Relaxed structures from a DFT study of interstitial H at the coincidence interface of B20 CoSi(001) with two sheets of graphene

They can include metastable forms and reference structures, such as a clean host or a free molecule. Learned potentials proposed many of the starting structures, and made any amorphous part.

A periodic cell (C60Co48HSi48), relaxed in r2SCAN+rVV10 with the first 46 atoms held:
157
Lattice="8.7486 0 0 0 8.7486 0 1.9064 1.4703 21.3063" pbc="T T T"
C 3.593 1.201 15.536
C 2.238 1.596 15.544
C 1.842 2.95 15.548
C 3.99 8.596 15.549
C 5.925 1.786 15.564
C 4.571 2.179 15.555
C 8.259 2.369 15.584
C 6.903 2.764 15.576
C 9.238 3.348 15.565
C 4.177 3.535 15.566
C 2.821 3.928 15.556
C 6.508 4.119 15.555
C 5.155 4.514 15.559
C 8.843 4.702 15.559
C 7.488 5.097 15.554
C 2.426 5.284 15.564
C 9.821 5.679 15.573
C 4.761 5.868 15.554
C 3.407 6.262 15.568
C 7.092 6.451 15.572
C 5.738 6.847 15.556
C 9.427 7.034 15.595
C 8.072 7.43 15.605
C 3.01 7.617 15.573
C 1.655 8.012 15.579
C 5.343 8.201 15.555
C 7.677 8.786 15.586
C 6.32 9.18 15.57
C 10.008 9.366 15.568
C 8.655 9.762 15.577
Co 3.533 2.921 18.769
Co 7.903 2.899 18.754
Si 2.714 5.113 18.761
Si 7.092 5.099 18.757
Co 3.523 7.294 18.759
Co 7.903 7.28 18.751
Si 2.715 9.491 18.763
Si 7.088 9.472 18.757
Si 5.713 2.848 19.347
Si 10.085 2.848 19.347
Si 5.711 7.226 19.334
Si 10.083 7.224 19.342
Co 4.876 5.074 19.565
Co 9.248 5.068 19.566
Co 4.873 9.445 19.571
Co 9.249 9.444 19.57
Co 3.854 0.489 0.416
Co 8.228 0.489 0.416
Si 2.975 2.717 0.363
Si 7.348 2.716 0.364
Co 3.855 4.863 0.414
Co 8.228 4.864 0.415
Si 2.975 7.09 0.364
Si 7.348 7.089 0.365
Co 1.653 1.4 1.7
Co 6.027 1.398 1.699
Si 0.786 3.544 1.746
Si 5.16 3.543 1.746
Co 1.652 5.774 1.699
Co 6.026 5.772 1.698
Si 0.786 7.919 1.747
Si 5.16 7.917 1.746
Si 3.793 1.354 2.554
Si 8.168 1.354 2.554
Co 2.924 3.589 2.603
Co 7.297 3.588 2.602
Si 3.793 5.728 2.554
Si 8.167 5.729 2.553
Co 2.924 7.964 2.602
Co 7.297 7.964 2.603
Si 1.605 0.535 3.93
Si 5.979 0.535 3.93
Co 0.736 2.675 3.879
Co 5.109 2.674 3.88
Si 1.604 4.91 3.926
Si 5.979 4.909 3.928
Co 0.734 7.051 3.879
Co 5.108 7.05 3.88
Si 2.971 2.721 4.74
Si 7.344 2.719 4.736
Si 2.971 7.098 4.737
Si 7.345 7.096 4.737
Co 3.837 0.49 4.784
Co 8.213 0.492 4.785
Co 3.836 4.864 4.783
Co 8.212 4.864 4.779
Co 1.665 1.398 6.07
Co 6.036 1.4 6.067
Si 0.783 3.545 6.115
Si 5.156 3.55 6.12
Co 1.656 5.782 6.057
Co 6.034 5.777 6.061
Si 0.782 7.927 6.123
Si 5.154 7.921 6.123
Si 3.799 1.341 6.932
Si 8.17 1.341 6.937
Co 2.915 3.579 6.944
Co 7.292 3.573 6.933
Si 3.79 5.723 6.925
Si 8.167 5.719 6.924
Co 2.916 7.949 6.948
Co 7.286 7.948 6.941
Co 0.784 2.666 8.222
Co 5.148 2.671 8.217
Co 0.767 7.044 8.225
Co 5.133 7.034 8.227
Si 1.604 4.912 8.398
Si 5.987 4.888 8.439
Si 5.979 9.263 8.442
Si 1.606 9.256 8.46
Si 7.372 2.629 9.03
Co 8.181 4.819 9.016
Si 7.356 6.99 9.034
Co 3.801 9.215 9.044
Co 8.165 9.191 9.036
Si 2.992 2.632 9.054
Co 3.8 4.845 9.069
Si 2.984 7.014 9.07
H 3.069 3.922 10.131
C 7.687 8.739 12.247
C 3.605 1.157 12.288
C 7.292 1.346 12.268
C 5.938 1.741 12.285
C 9.626 1.929 12.281
C 8.272 2.324 12.284
C 3.211 2.512 12.331
C 1.856 2.907 12.31
C 5.542 3.094 12.319
C 7.875 3.678 12.285
C 6.52 4.074 12.308
C 1.46 4.262 12.313
C 8.854 4.657 12.28
C 2.438 5.24 12.341
C 6.125 5.427 12.311
C 4.771 5.823 12.329
C 8.459 6.013 12.278
C 7.103 6.406 12.283
C 2.042 6.593 12.31
C 9.437 6.989 12.279
C 4.377 7.176 12.312
C 3.022 7.571 12.303
C 6.707 7.76 12.267
C 5.354 8.154 12.279
C 9.043 8.344 12.255
C 2.626 8.927 12.282
C 1.273 9.323 12.271
C 4.961 9.51 12.273
C 4.189 3.489 12.355
C 3.793 4.844 12.353
Si 3.522 2.019 20.862
Si 7.895 2.015 20.858
Co 2.64 4.162 20.853
Co 7.016 4.157 20.852
Si 3.522 6.395 20.858
Si 7.896 6.39 20.855
Co 2.639 8.535 20.853
Co 7.015 8.53 20.851

A periodic cell (C60Co48HSi48), relaxed in r2SCAN+rVV10 with the first 46 atoms held:
157
Lattice="8.7486 0 0 0 8.7486 0 1.9064 1.4703 21.3063" pbc="T T T"
C 3.593 1.201 15.536
C 2.238 1.596 15.544
C 1.842 2.95 15.548
C 3.99 8.596 15.549
C 5.925 1.786 15.564
C 4.571 2.179 15.555
C 8.259 2.369 15.584
C 6.903 2.764 15.576
C 9.238 3.348 15.565
C 4.177 3.535 15.566
C 2.821 3.928 15.556
C 6.508 4.119 15.555
C 5.155 4.514 15.559
C 8.843 4.702 15.559
C 7.488 5.097 15.554
C 2.426 5.284 15.564
C 9.821 5.679 15.573
C 4.761 5.868 15.554
C 3.407 6.262 15.568
C 7.092 6.451 15.572
C 5.738 6.847 15.556
C 9.427 7.034 15.595
C 8.072 7.43 15.605
C 3.01 7.617 15.573
C 1.655 8.012 15.579
C 5.343 8.201 15.555
C 7.677 8.786 15.586
C 6.32 9.18 15.57
C 10.008 9.366 15.568
C 8.655 9.762 15.577
Co 3.533 2.921 18.769
Co 7.903 2.899 18.754
Si 2.714 5.113 18.761
Si 7.092 5.099 18.757
Co 3.523 7.294 18.759
Co 7.903 7.28 18.751
Si 2.715 9.491 18.763
Si 7.088 9.472 18.757
Si 5.713 2.848 19.347
Si 10.085 2.848 19.347
Si 5.711 7.226 19.334
Si 10.083 7.224 19.342
Co 4.876 5.074 19.565
Co 9.248 5.068 19.566
Co 4.873 9.445 19.571
Co 9.249 9.444 19.57
Co 3.856 0.489 0.42
Co 8.229 0.489 0.42
Si 2.976 2.718 0.365
Si 7.35 2.717 0.367
Co 3.856 4.864 0.419
Co 8.229 4.864 0.419
Si 2.977 7.09 0.367
Si 7.35 7.09 0.367
Co 1.656 1.401 1.705
Co 6.03 1.399 1.704
Co 1.655 5.774 1.705
Co 6.029 5.773 1.704
Si 0.788 3.545 1.752
Si 5.163 3.544 1.751
Si 0.789 7.919 1.752
Si 5.163 7.917 1.751
Si 3.797 1.356 2.559
Si 8.17 1.356 2.56
Co 2.928 3.591 2.608
Co 7.3 3.59 2.61
Si 3.797 5.73 2.559
Si 8.171 5.729 2.559
Co 2.928 7.964 2.608
Co 7.3 7.964 2.609
Si 1.609 0.537 3.934
Si 5.985 0.537 3.938
Co 0.738 2.678 3.889
Co 5.115 2.676 3.89
Si 1.61 4.912 3.938
Si 5.982 4.91 3.939
Co 0.74 7.05 3.887
Co 5.114 7.049 3.889
Si 2.976 2.725 4.743
Si 7.348 2.721 4.749
Si 2.976 7.097 4.745
Si 7.349 7.091 4.742
Co 3.844 0.495 4.79
Co 8.216 0.492 4.788
Co 3.841 4.869 4.793
Co 8.216 4.865 4.792
Co 1.667 1.407 6.07
Co 6.035 1.403 6.085
Si 0.788 3.556 6.128
Si 5.161 3.552 6.138
Co 1.668 5.779 6.081
Co 6.035 5.774 6.08
Si 0.791 7.926 6.128
Si 5.16 7.923 6.131
Si 8.177 1.343 6.931
Si 3.8 1.361 6.928
Co 2.928 3.584 6.948
Si 3.8 5.727 6.948
Si 8.175 5.717 6.943
Co 7.304 7.936 6.934
Co 2.923 7.966 6.944
Co 7.287 3.574 6.96
Co 0.767 2.669 8.221
Co 0.784 7.049 8.239
Co 5.14 7.044 8.246
Co 5.15 2.652 8.282
Si 6.027 9.223 8.436
Si 1.615 4.899 8.46
Si 5.988 4.892 8.478
Si 1.63 9.269 8.459
Si 2.93 2.672 9.043
Co 8.187 4.824 9.039
Si 2.99 7.031 9.048
Si 7.369 7.003 9.049
Co 8.19 9.194 9.025
Co 3.845 9.271 9.041
Si 7.388 2.624 9.054
Co 3.797 4.832 9.065
H 4.808 1.663 9.632
C 1.787 2.866 12.247
C 4.122 3.447 12.236
C 1.392 4.22 12.233
C 8.787 4.616 12.24
C 3.725 4.803 12.208
C 2.369 5.198 12.223
C 4.705 5.782 12.244
C 1.974 6.552 12.247
C 3.538 1.115 12.267
C 7.225 1.304 12.294
C 5.871 1.698 12.284
C 9.558 1.887 12.271
C 8.204 2.282 12.288
C 3.142 2.47 12.253
C 5.475 3.052 12.264
C 7.807 3.636 12.268
C 6.452 4.032 12.269
C 6.058 5.386 12.266
C 8.391 5.971 12.257
C 7.036 6.365 12.277
C 9.37 6.948 12.26
C 4.309 7.135 12.273
C 2.955 7.53 12.264
C 6.641 7.719 12.286
C 5.287 8.113 12.286
C 8.975 8.303 12.27
C 7.62 8.698 12.283
C 2.558 8.885 12.27
C 1.205 9.282 12.271
C 4.893 9.467 12.277
Si 3.523 2.02 20.864
Si 7.896 2.015 20.86
Co 2.641 4.163 20.856
Co 7.017 4.157 20.854
Si 3.524 6.395 20.86
Si 7.897 6.391 20.858
Co 2.64 8.535 20.855
Co 7.016 8.53 20.853

A periodic cell (C60Co48HSi48), relaxed in r2SCAN+rVV10 with the first 46 atoms held:
157
Lattice="8.7486 0 0 0 8.7486 0 1.9064 1.4703 21.3063" pbc="T T T"
C 3.593 1.201 15.536
C 2.238 1.596 15.544
C 1.842 2.95 15.548
C 3.99 8.596 15.549
C 5.925 1.786 15.564
C 4.571 2.179 15.555
C 8.259 2.369 15.584
C 6.903 2.764 15.576
C 9.238 3.348 15.565
C 4.177 3.535 15.566
C 2.821 3.928 15.556
C 6.508 4.119 15.555
C 5.155 4.514 15.559
C 8.843 4.702 15.559
C 7.488 5.097 15.554
C 2.426 5.284 15.564
C 9.821 5.679 15.573
C 4.761 5.868 15.554
C 3.407 6.262 15.568
C 7.092 6.451 15.572
C 5.738 6.847 15.556
C 9.427 7.034 15.595
C 8.072 7.43 15.605
C 3.01 7.617 15.573
C 1.655 8.012 15.579
C 5.343 8.201 15.555
C 7.677 8.786 15.586
C 6.32 9.18 15.57
C 10.008 9.366 15.568
C 8.655 9.762 15.577
Co 3.533 2.921 18.769
Co 7.903 2.899 18.754
Si 2.714 5.113 18.761
Si 7.092 5.099 18.757
Co 3.523 7.294 18.759
Co 7.903 7.28 18.751
Si 2.715 9.491 18.763
Si 7.088 9.472 18.757
Si 5.713 2.848 19.347
Si 10.085 2.848 19.347
Si 5.711 7.226 19.334
Si 10.083 7.224 19.342
Co 4.876 5.074 19.565
Co 9.248 5.068 19.566
Co 4.873 9.445 19.571
Co 9.249 9.444 19.57
Co 3.857 0.487 0.421
Co 8.23 0.487 0.421
Si 2.977 2.716 0.365
Si 7.35 2.715 0.367
Co 3.857 4.862 0.419
Co 8.23 4.862 0.42
Si 2.977 7.089 0.367
Si 7.35 7.088 0.368
Co 1.657 1.398 1.706
Co 6.03 1.397 1.705
Co 1.656 5.772 1.706
Co 6.03 5.771 1.705
Si 0.789 3.544 1.751
Si 5.163 3.542 1.751
Si 0.79 7.916 1.753
Si 5.164 7.915 1.752
Si 3.798 1.353 2.56
Si 8.171 1.352 2.56
Co 2.928 3.588 2.609
Co 7.301 3.589 2.61
Si 3.798 5.727 2.561
Si 8.171 5.728 2.561
Co 2.929 7.961 2.61
Co 7.301 7.96 2.611
Si 1.611 0.533 3.936
Si 5.984 0.533 3.937
Co 0.74 2.673 3.885
Co 5.114 2.674 3.888
Si 1.611 4.908 3.937
Si 5.986 4.91 3.942
Co 0.74 7.048 3.89
Co 5.116 7.045 3.892
Si 2.975 2.718 4.744
Si 7.351 2.716 4.742
Si 2.977 7.094 4.749
Co 3.845 0.486 4.794
Co 8.219 0.485 4.791
Co 3.844 4.866 4.799
Co 8.218 4.865 4.792
Si 7.35 7.091 4.753
Co 1.667 1.396 6.075
Co 6.038 1.399 6.075
Si 0.789 3.545 6.127
Si 5.162 3.548 6.13
Co 1.67 5.775 6.076
Co 6.032 5.779 6.093
Si 0.793 7.922 6.134
Si 5.164 7.922 6.138
Si 3.797 1.344 6.939
Si 8.18 1.339 6.934
Co 2.917 3.573 6.939
Co 7.301 3.567 6.935
Si 8.176 5.715 6.939
Si 3.8 5.713 6.953
Co 2.936 7.94 6.959
Co 7.292 7.94 6.968
Co 0.781 2.659 8.233
Co 5.148 2.666 8.233
Co 0.784 7.034 8.227
Co 5.147 7.03 8.314
Si 5.998 4.84 8.449
Si 5.998 9.297 8.425
Si 1.624 4.879 8.471
Si 1.62 9.257 8.467
Si 2.993 2.637 9.045
Si 7.377 2.631 9.042
Co 3.809 4.825 9.049
Co 8.184 4.819 9.028
Co 3.81 9.212 9.036
Co 8.182 9.201 9.027
Si 2.966 7 9.063
Si 7.395 6.998 9.07
H 5.722 7.092 9.733
C 3.565 1.129 12.244
C 3.17 2.485 12.244
C 1.815 2.88 12.247
C 4.149 3.462 12.235
C 1.42 4.234 12.243
C 8.814 4.63 12.249
C 3.752 4.817 12.22
C 2.396 5.212 12.238
C 4.921 9.482 12.249
C 7.252 1.319 12.277
C 5.898 1.714 12.26
C 9.585 1.902 12.265
C 8.232 2.297 12.279
C 5.503 3.067 12.252
C 7.835 3.651 12.266
C 6.48 4.047 12.268
C 6.085 5.4 12.273
C 4.732 5.797 12.255
C 8.419 5.985 12.268
C 7.064 6.379 12.284
C 2.001 6.566 12.258
C 9.397 6.963 12.267
C 4.337 7.15 12.277
C 2.982 7.544 12.265
C 6.668 7.733 12.283
C 5.314 8.128 12.277
C 9.003 8.317 12.266
C 7.648 8.713 12.271
C 2.586 8.9 12.258
C 1.233 9.296 12.264
Si 3.523 2.019 20.864
Si 7.897 2.014 20.861
Co 2.642 4.162 20.856
Co 7.017 4.156 20.854
Si 3.524 6.394 20.861
Si 7.897 6.39 20.858
Co 2.64 8.534 20.855
Co 7.017 8.529 20.854

A slab (C60Co48HSi48, net moment 0.9 μB), relaxed in r2SCAN+rVV10 with the first 46 atoms held:
157
Lattice="8.7486 0 0 0 8.7486 0 0 0 31.25" pbc="T T F"
C 6.32 0.431 9.846
C 1.259 0.617 9.844
C 3.593 1.201 9.812
C 2.238 1.596 9.82
C 5.925 1.786 9.84
C 4.571 2.179 9.831
C 1.842 2.95 9.824
C 0.489 3.348 9.842
C 4.177 3.535 9.842
C 2.821 3.928 9.833
C 6.508 4.119 9.832
C 5.155 4.514 9.836
C 0.094 4.702 9.836
C 7.488 5.097 9.831
C 2.426 5.284 9.84
C 1.072 5.679 9.85
C 4.761 5.868 9.831
C 3.407 6.262 9.844
C 7.092 6.451 9.848
C 5.738 6.847 9.833
C 3.01 7.617 9.849
C 5.343 8.201 9.832
C 3.99 8.596 9.825
C 7.677 0.037 9.863
C 8.655 1.013 9.854
C 8.259 2.369 9.861
C 6.903 2.764 9.853
C 0.678 7.034 9.872
C 8.072 7.43 9.881
C 1.655 8.012 9.856
Si 2.715 0.742 13.039
Si 7.088 0.723 13.034
Co 3.533 2.921 13.045
Co 7.903 2.899 13.03
Si 2.714 5.113 13.038
Si 7.092 5.099 13.033
Co 3.523 7.294 13.036
Co 7.903 7.28 13.028
Si 1.336 2.848 13.624
Si 5.713 2.848 13.624
Si 1.334 7.224 13.619
Si 5.711 7.226 13.61
Co 0.5 0.695 13.847
Co 4.873 0.696 13.848
Co 0.499 5.068 13.842
Co 4.876 5.074 13.842
C 2.572 0.171 6.478
C 1.218 0.566 6.481
C 4.905 0.754 6.476
C 3.55 1.149 6.475
C 7.238 1.337 6.481
C 5.883 1.732 6.478
C 0.822 1.92 6.48
C 8.216 2.316 6.481
C 3.155 2.504 6.475
C 1.801 2.899 6.477
C 5.488 3.087 6.477
C 4.134 3.482 6.476
C 7.821 3.67 6.48
C 6.467 4.065 6.479
C 1.406 4.253 6.478
C 0.051 4.649 6.48
C 3.739 4.837 6.477
C 2.384 5.232 6.479
C 6.072 5.42 6.479
C 4.717 5.815 6.478
C 8.405 6.003 6.482
C 7.05 6.398 6.481
C 1.989 6.586 6.481
C 0.634 6.981 6.484
C 4.322 7.17 6.478
C 2.967 7.565 6.479
C 6.655 7.753 6.481
C 5.3 8.148 6.478
C 0.239 8.336 6.484
C 7.633 8.731 6.483
Co 7.006 4.149 15.148
Co 7.005 8.522 15.148
Si 3.519 2.003 15.161
Si 7.894 1.999 15.157
Co 2.63 4.155 15.151
Si 3.52 6.379 15.157
Si 7.894 6.374 15.154
Co 2.63 8.527 15.15
Co 1.384 1.937 16.028
Co 5.76 1.937 16.026
Si 0.498 4.178 15.965
Si 4.872 4.178 15.964
Co 1.384 6.311 16.026
Co 5.76 6.31 16.026
Si 0.498 8.551 15.965
Si 4.873 8.551 15.965
Co 3.567 2.86 17.31
Co 7.942 2.859 17.309
Co 3.567 7.233 17.31
Co 7.941 7.232 17.308
Si 2.698 0.629 17.366
Si 7.072 0.628 17.364
Si 2.697 5.003 17.366
Si 7.072 5.003 17.365
Co 0.46 0.677 18.221
Co 4.836 0.678 18.221
Si 1.331 2.814 18.174
Si 5.705 2.815 18.173
Co 0.461 5.052 18.222
Co 4.834 5.052 18.224
Si 1.331 7.188 18.173
Si 5.705 7.188 18.172
Co 2.643 4.132 19.502
Co 7.018 4.134 19.5
Co 2.645 8.509 19.5
Co 7.018 8.507 19.499
Si 3.518 1.995 19.553
Si 7.893 1.996 19.55
Si 3.516 6.369 19.55
Si 7.892 6.369 19.55
Co 1.378 1.949 20.421
Co 5.752 1.948 20.414
Si 0.508 4.183 20.364
Si 4.884 4.182 20.366
Co 1.377 6.32 20.419
Co 5.75 6.322 20.42
Si 0.513 8.557 20.36
Si 4.885 8.559 20.361
Co 3.577 2.871 21.697
Co 7.951 2.87 21.691
Co 3.582 7.247 21.685
Co 7.957 7.248 21.686
Si 2.689 0.632 21.764
Si 7.063 0.632 21.754
Si 2.688 5.007 21.762
Si 7.063 5.011 21.762
Co 0.45 0.658 22.582
Co 4.818 0.655 22.588
Si 1.322 2.813 22.577
Si 5.698 2.8 22.573
Co 0.437 5.036 22.588
Co 4.823 5.038 22.586
Si 1.322 7.18 22.581
Si 5.705 7.175 22.58
Co 7.06 8.486 23.841
Co 2.68 4.108 23.864
Co 7.053 4.093 23.851
Co 2.689 8.469 23.866
Si 3.545 1.96 24.111
Si 7.92 1.953 24.117
Si 3.549 6.328 24.128
Si 7.901 6.325 24.191
Co 1.359 1.899 24.701
Co 5.724 1.877 24.713
Si 0.54 4.106 24.748
Co 5.719 6.232 24.709
Co 1.355 6.276 24.704
Si 4.938 8.427 24.75
Si 0.536 8.479 24.747
Si 4.918 4.107 24.755
H 5.979 6.523 26.136

A slab (C60Co48HSi48, net moment 0.2 μB), relaxed in r2SCAN+rVV10 with the first 46 atoms held:
157
Lattice="8.7486 0 0 0 8.7486 0 0 0 31.25" pbc="T T F"
C 6.32 0.431 9.846
C 1.259 0.617 9.844
C 3.593 1.201 9.812
C 2.238 1.596 9.82
C 5.925 1.786 9.84
C 4.571 2.179 9.831
C 1.842 2.95 9.824
C 0.489 3.348 9.842
C 4.177 3.535 9.842
C 2.821 3.928 9.833
C 6.508 4.119 9.832
C 5.155 4.514 9.836
C 0.094 4.702 9.836
C 7.488 5.097 9.831
C 2.426 5.284 9.84
C 1.072 5.679 9.85
C 4.761 5.868 9.831
C 3.407 6.262 9.844
C 7.092 6.451 9.848
C 5.738 6.847 9.833
C 3.01 7.617 9.849
C 5.343 8.201 9.832
C 3.99 8.596 9.825
C 7.677 0.037 9.863
C 8.655 1.013 9.854
C 8.259 2.369 9.861
C 6.903 2.764 9.853
C 0.678 7.034 9.872
C 8.072 7.43 9.881
C 1.655 8.012 9.856
Si 2.715 0.742 13.039
Si 7.088 0.723 13.034
Co 3.533 2.921 13.045
Co 7.903 2.899 13.03
Si 2.714 5.113 13.038
Si 7.092 5.099 13.033
Co 3.523 7.294 13.036
Co 7.903 7.28 13.028
Si 1.336 2.848 13.624
Si 5.713 2.848 13.624
Si 1.334 7.224 13.619
Si 5.711 7.226 13.61
Co 0.5 0.695 13.847
Co 4.873 0.696 13.848
Co 0.499 5.068 13.842
Co 4.876 5.074 13.842
C 7.594 0.031 6.496
C 2.533 0.219 6.491
C 1.178 0.614 6.494
C 4.866 0.802 6.489
C 3.511 1.197 6.488
C 7.199 1.385 6.494
C 5.844 1.78 6.49
C 0.783 1.969 6.493
C 8.177 2.364 6.494
C 3.116 2.552 6.487
C 1.762 2.947 6.489
C 5.449 3.135 6.49
C 4.095 3.53 6.488
C 7.782 3.718 6.493
C 6.428 4.114 6.492
C 1.367 4.302 6.491
C 0.012 4.697 6.493
C 3.7 4.885 6.49
C 2.345 5.28 6.492
C 6.032 5.468 6.492
C 4.678 5.863 6.491
C 8.365 6.051 6.495
C 7.011 6.446 6.494
C 1.95 6.635 6.494
C 0.595 7.03 6.497
C 4.283 7.218 6.491
C 2.928 7.613 6.492
C 6.616 7.801 6.494
C 5.261 8.196 6.491
C 0.2 8.384 6.497
Co 7.006 4.149 15.148
Co 7.005 8.522 15.149
Si 3.519 2.003 15.16
Si 7.894 1.999 15.157
Co 2.631 4.155 15.151
Si 3.52 6.379 15.157
Si 7.894 6.374 15.154
Co 2.63 8.527 15.151
Co 1.385 1.938 16.028
Co 5.76 1.937 16.027
Si 0.498 4.178 15.965
Si 4.872 4.178 15.963
Co 1.384 6.311 16.026
Co 5.76 6.311 16.025
Si 0.498 8.551 15.965
Si 4.873 8.551 15.965
Co 3.567 2.86 17.31
Co 7.941 2.859 17.309
Co 3.566 7.233 17.31
Co 7.94 7.232 17.309
Si 2.697 0.629 17.365
Si 7.072 0.628 17.365
Si 2.697 5.004 17.365
Si 7.071 5.002 17.365
Co 0.46 0.677 18.22
Co 4.835 0.677 18.22
Si 1.332 2.815 18.173
Si 5.706 2.815 18.172
Co 0.46 5.052 18.221
Co 4.835 5.052 18.222
Si 1.33 7.189 18.173
Si 5.705 7.187 18.172
Si 7.893 1.994 19.548
Co 2.65 4.134 19.502
Co 7.02 4.134 19.502
Si 3.515 6.369 19.549
Co 2.646 8.51 19.5
Co 7.02 8.506 19.5
Si 3.519 1.996 19.552
Si 7.891 6.368 19.552
Co 1.377 1.95 20.418
Co 5.752 1.944 20.411
Si 0.512 4.181 20.357
Si 4.885 4.183 20.364
Co 1.375 6.322 20.416
Co 5.747 6.319 20.422
Si 0.509 8.556 20.36
Si 4.884 8.557 20.357
Co 3.589 2.873 21.701
Co 7.958 2.868 21.688
Co 3.576 7.248 21.689
Co 7.95 7.243 21.696
Si 2.69 0.64 21.753
Si 7.064 0.63 21.758
Si 2.693 5.004 21.756
Si 7.071 5.01 21.754
Co 0.443 0.658 22.585
Co 4.824 0.66 22.586
Si 1.331 2.808 22.577
Si 5.721 2.799 22.554
Co 0.454 5.029 22.581
Co 4.828 5.041 22.618
Si 1.321 7.185 22.568
Si 5.696 7.179 22.57
Co 7.063 4.106 23.84
Co 2.693 4.109 23.868
Co 2.674 8.49 23.853
Co 7.036 8.456 23.863
Si 3.527 6.371 24.04
Si 3.55 1.954 24.128
Si 7.931 1.963 24.12
Si 7.929 6.327 24.122
Co 1.362 1.899 24.704
Co 5.744 1.906 24.698
Si 0.547 4.105 24.745
Si 4.916 4.072 24.736
Co 1.365 6.276 24.695
Si 0.536 8.479 24.747
Co 5.724 6.282 24.778
Si 4.896 8.5 24.755
H 5.054 5.257 25.905

A slab (C60Co48HSi48, net moment 0.9 μB), relaxed in r2SCAN+rVV10 with the first 46 atoms held:
157
Lattice="8.7486 0 0 0 8.7486 0 0 0 31.25" pbc="T T F"
C 6.32 0.431 9.846
C 1.259 0.617 9.844
C 3.593 1.201 9.812
C 2.238 1.596 9.82
C 5.925 1.786 9.84
C 4.571 2.179 9.831
C 1.842 2.95 9.824
C 0.489 3.348 9.842
C 4.177 3.535 9.842
C 2.821 3.928 9.833
C 6.508 4.119 9.832
C 5.155 4.514 9.836
C 0.094 4.702 9.836
C 7.488 5.097 9.831
C 2.426 5.284 9.84
C 1.072 5.679 9.85
C 4.761 5.868 9.831
C 3.407 6.262 9.844
C 7.092 6.451 9.848
C 5.738 6.847 9.833
C 3.01 7.617 9.849
C 5.343 8.201 9.832
C 3.99 8.596 9.825
C 7.677 0.037 9.863
C 8.655 1.013 9.854
C 8.259 2.369 9.861
C 6.903 2.764 9.853
C 0.678 7.034 9.872
C 8.072 7.43 9.881
C 1.655 8.012 9.856
Si 2.715 0.742 13.039
Si 7.088 0.723 13.034
Co 3.533 2.921 13.045
Co 7.903 2.899 13.03
Si 2.714 5.113 13.038
Si 7.092 5.099 13.033
Co 3.523 7.294 13.036
Co 7.903 7.28 13.028
Si 1.336 2.848 13.624
Si 5.713 2.848 13.624
Si 1.334 7.224 13.619
Si 5.711 7.226 13.61
Co 0.5 0.695 13.847
Co 4.873 0.696 13.848
Co 0.499 5.068 13.842
Co 4.876 5.074 13.842
H 3.572 1.168 4.824
C 3.573 1.168 5.944
C 2.58 0.175 6.342
C 4.956 0.762 6.316
C 3.167 2.551 6.316
C 1.248 0.578 6.447
C 5.909 1.741 6.422
C 0.843 1.941 6.42
C 1.827 2.926 6.411
C 5.51 3.105 6.414
C 4.146 3.504 6.42
C 4.346 7.186 6.416
C 2.983 7.592 6.445
C 5.332 8.171 6.41
C 7.66 0 6.543
C 7.265 1.35 6.506
C 8.247 2.331 6.485
C 7.844 3.688 6.504
C 6.484 4.079 6.484
C 1.427 4.276 6.521
C 0.07 4.667 6.544
C 3.756 4.86 6.502
C 2.405 5.254 6.539
C 6.093 5.439 6.502
C 4.737 5.842 6.48
C 7.072 6.414 6.545
C 6.681 7.771 6.522
C 8.425 6.02 6.575
C 2.009 6.61 6.555
C 0.657 7 6.58
C 0.267 8.353 6.557
Co 7.006 4.149 15.148
Co 7.005 8.522 15.149
Si 3.519 2.003 15.16
Si 7.894 1.999 15.157
Co 2.63 4.155 15.151
Si 3.52 6.379 15.156
Si 7.894 6.375 15.154
Co 2.63 8.528 15.15
Co 1.384 1.938 16.028
Co 5.76 1.937 16.027
Si 0.498 4.178 15.965
Si 4.872 4.178 15.963
Co 1.384 6.311 16.026
Co 5.76 6.311 16.025
Si 0.498 8.551 15.965
Si 4.873 8.551 15.965
Co 3.567 2.86 17.31
Co 7.941 2.858 17.309
Co 3.567 7.233 17.31
Co 7.941 7.232 17.308
Si 2.698 0.629 17.365
Si 7.072 0.628 17.365
Si 2.697 5.004 17.365
Si 7.072 5.003 17.365
Co 0.46 0.677 18.222
Co 4.835 0.677 18.222
Si 1.331 2.814 18.173
Si 5.705 2.814 18.173
Co 0.46 5.052 18.222
Co 4.835 5.052 18.222
Si 1.331 7.188 18.172
Si 5.705 7.188 18.172
Co 2.644 4.133 19.501
Co 7.019 4.133 19.501
Co 2.644 8.507 19.501
Co 7.019 8.507 19.501
Si 3.518 1.995 19.551
Si 7.892 1.994 19.551
Si 3.518 6.369 19.551
Si 7.892 6.369 19.551
Co 1.377 1.948 20.417
Co 5.751 1.948 20.417
Si 0.51 4.182 20.361
Si 4.884 4.182 20.361
Co 1.377 6.322 20.417
Co 5.751 6.322 20.417
Si 0.51 8.556 20.361
Si 4.884 8.556 20.361
Co 3.577 2.872 21.692
Co 7.951 2.872 21.692
Co 3.577 7.247 21.692
Co 7.951 7.247 21.692
Si 2.688 0.635 21.76
Si 7.062 0.634 21.76
Si 2.688 5.009 21.76
Si 7.062 5.009 21.76
Co 0.445 0.658 22.583
Co 4.819 0.658 22.583
Si 1.324 2.809 22.574
Si 5.699 2.809 22.574
Co 0.445 5.032 22.583
Co 4.819 5.032 22.583
Si 1.324 7.183 22.574
Si 5.699 7.183 22.574
Co 2.682 4.104 23.859
Co 7.056 4.104 23.859
Co 2.682 8.478 23.859
Co 7.056 8.478 23.859
Si 3.552 1.961 24.119
Si 7.926 1.961 24.119
Si 3.552 6.335 24.119
Si 7.926 6.335 24.119
Co 1.363 1.9 24.698
Co 5.737 1.9 24.698
Si 0.542 4.104 24.747
Si 4.917 4.104 24.747
Co 1.363 6.274 24.698
Co 5.737 6.274 24.698
Si 0.542 8.479 24.747
Si 4.917 8.479 24.747
